Relaxed crystal structures

TbCu3Te3 (R-3), relaxed in r2SCAN+rVV10:
{"group": "R-3", "cell": {"a": 7.364, "c": 20.932}, "sites": [["Tb", "6c", 0, 0, 0.1637], ["Cu", "18f", 0.0189, 0.3703, 0.6262], ["Te", "18f", 0.0063, 0.3174, 0.4175]]}

Nd2CuTe4 (P21), relaxed in r2SCAN+rVV10:
{"group": "P2_1", "cell": {"a": 6.395, "b": 8.346, "c": 7.644, "beta": 90.15}, "sites": [["Nd", "2a", 0.0018, 0, 0.2294], ["Nd", "2a", 0.4944, 0.8843, 0.7607], ["Cu", "2a", 0.1903, 0.6482, 0.4147], ["Te", "2a", 0.011, 0.8562, 0.616], ["Te", "2a", 0.2473, 0.6915, 0.0842], ["Te", "2a", 0.254, 0.1936, 0.9269], ["Te", "2a", 0.4844, 0.5333, 0.6183]]}
